Relaxed structures from a DFT study of CH3C(CH3)O adsorbed on Mo(110)

They can include metastable forms and reference structures, such as a clean host or a free molecule. Learned potentials proposed many of the starting structures, and made any amorphous part.

A slab (C3H6Mo64O), relaxed in rev-vdW-DF2 with the first 32 atoms held:
74
Lattice="10.9074 0 0 -3.6358 10.2836 0 0 0 25" pbc="T T F"
Mo 0 0 6
Mo 2.727 0 6
Mo 5.454 0 6
Mo 8.181 0 6
Mo -0.909 2.571 6
Mo 1.818 2.571 6
Mo 4.545 2.571 6
Mo 7.272 2.571 6
Mo -1.818 5.142 6
Mo 0.909 5.142 6
Mo 3.636 5.142 6
Mo 6.363 5.142 6
Mo -2.727 7.713 6
Mo 0 7.713 6
Mo 2.727 7.713 6
Mo 5.454 7.713 6
Mo 0.909 1.285 8.226
Mo 3.636 1.285 8.226
Mo 6.363 1.285 8.226
Mo 9.089 1.285 8.226
Mo 0 3.856 8.226
Mo 2.727 3.856 8.226
Mo 5.454 3.856 8.226
Mo 8.181 3.856 8.226
Mo -0.909 6.427 8.226
Mo 1.818 6.427 8.226
Mo 4.545 6.427 8.226
Mo 7.272 6.427 8.226
Mo -1.818 8.998 8.226
Mo 0.909 8.998 8.226
Mo 3.636 8.998 8.226
Mo 6.363 8.998 8.226
Mo 7.264 2.554 10.433
Mo 0.017 7.719 10.441
Mo 5.452 7.714 10.448
Mo 5.452 0 10.468
Mo 8.182 0 10.465
Mo 10.906 0 10.456
Mo 1.814 2.573 10.454
Mo 4.548 2.572 10.463
Mo 9.984 2.575 10.477
Mo 0.907 5.144 10.472
Mo 3.638 5.141 10.461
Mo 6.384 5.136 10.479
Mo -1.809 5.153 10.467
Mo -2.72 7.706 10.48
Mo 2.725 7.712 10.463
Mo -0.909 10.281 10.465
Mo 0.913 1.266 12.612
Mo 3.638 1.284 12.595
Mo 6.369 1.284 12.598
Mo 9.079 1.287 12.598
Mo 0.093 3.786 12.615
Mo 5.462 3.841 12.594
Mo 2.747 3.856 12.606
Mo -0.88 6.4 12.649
Mo 1.777 6.434 12.604
Mo 4.56 6.423 12.599
Mo 7.181 6.488 12.644
Mo -1.812 9.017 12.584
Mo 0.909 8.983 12.607
Mo 3.635 8.988 12.595
Mo 6.373 8.987 12.606
Mo 8.191 3.834 12.71
O 8.582 5.629 14.031
H -0.161 4.182 14.797
C 8.533 4.381 14.8
H 6.437 4.702 15.282
C -1.053 4.126 15.474
C 7.374 4.391 15.77
H -1.048 3.126 15.93
H 7.226 3.38 16.175
H -0.847 4.883 16.256
H 7.572 5.081 16.613

A slab (C3H6Mo64O), relaxed in rev-vdW-DF2 with the first 32 atoms held:
74
Lattice="10.9074 0 0 -3.6358 10.2836 0 0 0 25" pbc="T T F"
Mo 0 0 6
Mo 2.727 0 6
Mo 5.454 0 6
Mo 8.181 0 6
Mo -0.909 2.571 6
Mo 1.818 2.571 6
Mo 4.545 2.571 6
Mo 7.272 2.571 6
Mo -1.818 5.142 6
Mo 0.909 5.142 6
Mo 3.636 5.142 6
Mo 6.363 5.142 6
Mo -2.727 7.713 6
Mo 0 7.713 6
Mo 2.727 7.713 6
Mo 5.454 7.713 6
Mo 0.909 1.285 8.226
Mo 3.636 1.285 8.226
Mo 6.363 1.285 8.226
Mo 9.089 1.285 8.226
Mo 0 3.856 8.226
Mo 2.727 3.856 8.226
Mo 5.454 3.856 8.226
Mo 8.181 3.856 8.226
Mo -0.909 6.427 8.226
Mo 1.818 6.427 8.226
Mo 4.545 6.427 8.226
Mo 7.272 6.427 8.226
Mo -1.818 8.998 8.226
Mo 0.909 8.998 8.226
Mo 3.636 8.998 8.226
Mo 6.363 8.998 8.226
Mo -1.818 5.16 10.441
Mo -3.634 10.282 10.448
Mo 1.804 10.271 10.433
Mo 2.726 0.001 10.465
Mo 8.168 0.018 10.479
Mo 1.818 2.569 10.456
Mo 4.553 2.558 10.476
Mo 7.279 2.583 10.467
Mo 9.99 2.575 10.48
Mo 0.906 5.141 10.465
Mo 3.639 5.139 10.454
Mo 6.365 5.141 10.472
Mo -2.727 7.711 10.463
Mo 0 7.711 10.468
Mo 2.727 7.717 10.463
Mo 5.452 7.714 10.461
Mo 9.177 1.22 12.644
Mo 0.895 1.291 12.606
Mo 3.64 1.276 12.598
Mo 0.015 3.868 12.584
Mo 2.707 3.853 12.612
Mo 5.356 3.921 12.615
Mo 8.144 3.874 12.65
Mo -0.924 6.422 12.607
Mo 1.816 6.429 12.595
Mo 4.538 6.446 12.606
Mo 7.292 6.391 12.603
Mo -1.828 8.993 12.595
Mo 0.906 9.004 12.598
Mo 3.618 9.001 12.594
Mo 6.354 9.011 12.599
Mo 6.338 1.288 12.709
O 7.9 2.254 14.031
C 6.74 1.791 14.799
H 5.818 3.812 14.797
H 4.103 10.204 15.28
C 6.058 2.952 15.473
C 7.135 0.701 15.769
H 5.112 2.624 15.925
H 6.23 0.226 16.174
H 6.701 3.396 16.258
H 7.721 1.115 16.611

A slab (C3H6Mo64O), relaxed in rev-vdW-DF2 with the first 32 atoms held:
74
Lattice="10.9074 0 0 -3.6358 10.2836 0 0 0 25" pbc="T T F"
Mo 0 0 6
Mo 2.727 0 6
Mo 5.454 0 6
Mo 8.181 0 6
Mo -0.909 2.571 6
Mo 1.818 2.571 6
Mo 4.545 2.571 6
Mo 7.272 2.571 6
Mo -1.818 5.142 6
Mo 0.909 5.142 6
Mo 3.636 5.142 6
Mo 6.363 5.142 6
Mo -2.727 7.713 6
Mo 0 7.713 6
Mo 2.727 7.713 6
Mo 5.454 7.713 6
Mo 0.909 1.285 8.226
Mo 3.636 1.285 8.226
Mo 6.363 1.285 8.226
Mo 9.089 1.285 8.226
Mo 0 3.856 8.226
Mo 2.727 3.856 8.226
Mo 5.454 3.856 8.226
Mo 8.181 3.856 8.226
Mo -0.909 6.427 8.226
Mo 1.818 6.427 8.226
Mo 4.545 6.427 8.226
Mo 7.272 6.427 8.226
Mo -1.818 8.998 8.226
Mo 0.909 8.998 8.226
Mo 3.636 8.998 8.226
Mo 6.363 8.998 8.226
Mo 7.289 2.571 10.449
Mo 0.006 7.696 10.449
Mo 0.001 0.006 10.462
Mo 5.446 0.006 10.488
Mo 8.18 0.006 10.463
Mo -0.906 2.571 10.457
Mo 1.819 2.57 10.459
Mo 4.563 2.574 10.456
Mo -1.817 5.141 10.468
Mo 0.91 5.139 10.457
Mo 3.63 5.139 10.462
Mo 6.365 5.142 10.467
Mo -2.727 7.711 10.467
Mo 2.72 7.711 10.463
Mo 5.451 7.714 10.46
Mo -0.905 10.265 10.455
Mo 0.891 1.289 12.6
Mo 6.4 1.251 12.649
Mo 9.055 1.282 12.609
Mo 8.184 3.843 12.599
Mo 0.001 3.856 12.596
Mo 2.718 3.873 12.6
Mo 5.459 3.871 12.575
Mo -0.895 6.429 12.599
Mo 4.551 6.426 12.607
Mo 7.278 6.423 12.604
Mo 1.81 6.461 12.609
Mo 3.712 8.944 12.6
Mo -1.83 8.989 12.575
Mo 0.954 8.975 12.649
Mo 6.366 8.993 12.607
Mo 3.564 1.337 12.655
O 4.888 0.4 14.051
C 3.889 1.108 14.841
H 5.255 2.784 15.083
H -0.872 9.546 15.084
C 3.059 0.155 15.665
C 4.513 2.207 15.665
H 2.141 0.654 16.009
H 3.738 2.906 16.012
H 5.028 1.789 16.552
H -0.014 10.094 16.554

A slab (C3H6Mo64O), relaxed in rev-vdW-DF2 with the first 32 atoms held:
74
Lattice="10.9074 0 0 -3.6358 10.2836 0 0 0 25" pbc="T T F"
Mo 0 0 6
Mo 2.727 0 6
Mo 5.454 0 6
Mo 8.181 0 6
Mo -0.909 2.571 6
Mo 1.818 2.571 6
Mo 4.545 2.571 6
Mo 7.272 2.571 6
Mo -1.818 5.142 6
Mo 0.909 5.142 6
Mo 3.636 5.142 6
Mo 6.363 5.142 6
Mo -2.727 7.713 6
Mo 0 7.713 6
Mo 2.727 7.713 6
Mo 5.454 7.713 6
Mo 0.909 1.285 8.226
Mo 3.636 1.285 8.226
Mo 6.363 1.285 8.226
Mo 9.089 1.285 8.226
Mo 0 3.856 8.226
Mo 2.727 3.856 8.226
Mo 5.454 3.856 8.226
Mo 8.181 3.856 8.226
Mo -0.909 6.427 8.226
Mo 1.818 6.427 8.226
Mo 4.545 6.427 8.226
Mo 7.272 6.427 8.226
Mo -1.818 8.998 8.226
Mo 0.909 8.998 8.226
Mo 3.636 8.998 8.226
Mo 6.363 8.998 8.226
Mo 6.38 5.175 10.424
Mo -0.922 10.258 10.44
Mo 5.441 0.013 10.484
Mo 8.159 0.009 10.464
Mo 10.894 0.001 10.458
Mo 1.832 2.563 10.469
Mo 4.538 2.574 10.488
Mo 7.256 2.58 10.475
Mo 9.995 2.57 10.45
Mo -1.808 5.142 10.462
Mo 0.931 5.126 10.47
Mo 3.648 5.134 10.478
Mo -2.722 7.717 10.464
Mo 0.005 7.702 10.458
Mo 2.727 7.714 10.455
Mo 5.445 7.717 10.464
Mo 0.86 1.274 12.586
Mo 9.048 1.312 12.603
Mo 0.022 3.836 12.593
Mo 8.236 3.874 12.586
Mo 5.517 3.954 12.609
Mo -0.911 6.433 12.603
Mo 1.831 6.421 12.584
Mo 4.554 6.43 12.594
Mo 7.267 6.441 12.592
Mo -1.828 8.966 12.579
Mo 0.925 8.95 12.575
Mo 3.611 9.028 12.605
Mo 6.354 9.002 12.599
Mo 3.514 1.202 12.661
Mo 6.376 1.316 12.678
Mo 2.748 3.83 12.726
O 5.392 2.609 14.211
C 3.971 2.543 14.475
H 3.689 0.296 14.553
H 2.892 4.554 14.696
C 3.677 1.237 15.201
C 3.46 3.745 15.264
H 2.696 1.251 15.689
H 4.312 4.295 15.692
H 4.485 1.033 15.925
H 2.77 3.435 16.061

A slab (C3H6Mo64O), relaxed in rev-vdW-DF2 with the first 32 atoms held:
74
Lattice="10.9074 0 0 -3.6358 10.2836 0 0 0 25" pbc="T T F"
Mo 0 0 6
Mo 2.727 0 6
Mo 5.454 0 6
Mo 8.181 0 6
Mo -0.909 2.571 6
Mo 1.818 2.571 6
Mo 4.545 2.571 6
Mo 7.272 2.571 6
Mo -1.818 5.142 6
Mo 0.909 5.142 6
Mo 3.636 5.142 6
Mo 6.363 5.142 6
Mo -2.727 7.713 6
Mo 0 7.713 6
Mo 2.727 7.713 6
Mo 5.454 7.713 6
Mo 0.909 1.285 8.226
Mo 3.636 1.285 8.226
Mo 6.363 1.285 8.226
Mo 9.089 1.285 8.226
Mo 0 3.856 8.226
Mo 2.727 3.856 8.226
Mo 5.454 3.856 8.226
Mo 8.181 3.856 8.226
Mo -0.909 6.427 8.226
Mo 1.818 6.427 8.226
Mo 4.545 6.427 8.226
Mo 7.272 6.427 8.226
Mo -1.818 8.998 8.226
Mo 0.909 8.998 8.226
Mo 3.636 8.998 8.226
Mo 6.363 8.998 8.226
Mo 2.725 0.002 10.442
Mo 5.452 0 10.473
Mo 8.183 0.003 10.468
Mo 1.806 2.573 10.456
Mo 4.545 2.573 10.454
Mo 7.268 2.575 10.472
Mo 9.999 2.561 10.453
Mo 6.358 5.146 10.454
Mo 9.091 5.129 10.463
Mo 0.891 5.154 10.488
Mo 3.631 5.151 10.459
Mo -2.713 7.706 10.465
Mo 0.004 7.712 10.475
Mo 2.738 7.711 10.463
Mo 5.455 7.713 10.46
Mo 7.272 10.278 10.459
Mo 0.92 1.256 12.565
Mo 3.633 1.296 12.604
Mo 6.373 1.293 12.609
Mo 9.087 1.278 12.597
Mo 2.77 3.85 12.566
Mo 5.451 3.864 12.604
Mo 8.139 3.855 12.586
Mo 4.518 6.438 12.615
Mo 7.271 6.426 12.578
Mo -1.817 9.01 12.598
Mo 3.651 8.995 12.606
Mo 6.352 9.007 12.602
Mo 0.899 9.069 12.567
Mo -0.044 3.885 12.694
Mo 1.87 6.381 12.663
Mo -0.901 6.485 12.713
H 0.919 3.3 14.339
O 0.467 6.466 14.342
C -0.248 5.284 14.656
C 0.599 4.126 15.11
H -1.996 6.437 15.29
H 1.573 4.475 15.489
C -1.38 5.589 15.629
H 8.87 4.714 15.742
H 0.078 3.53 15.873
H -0.959 5.856 16.616
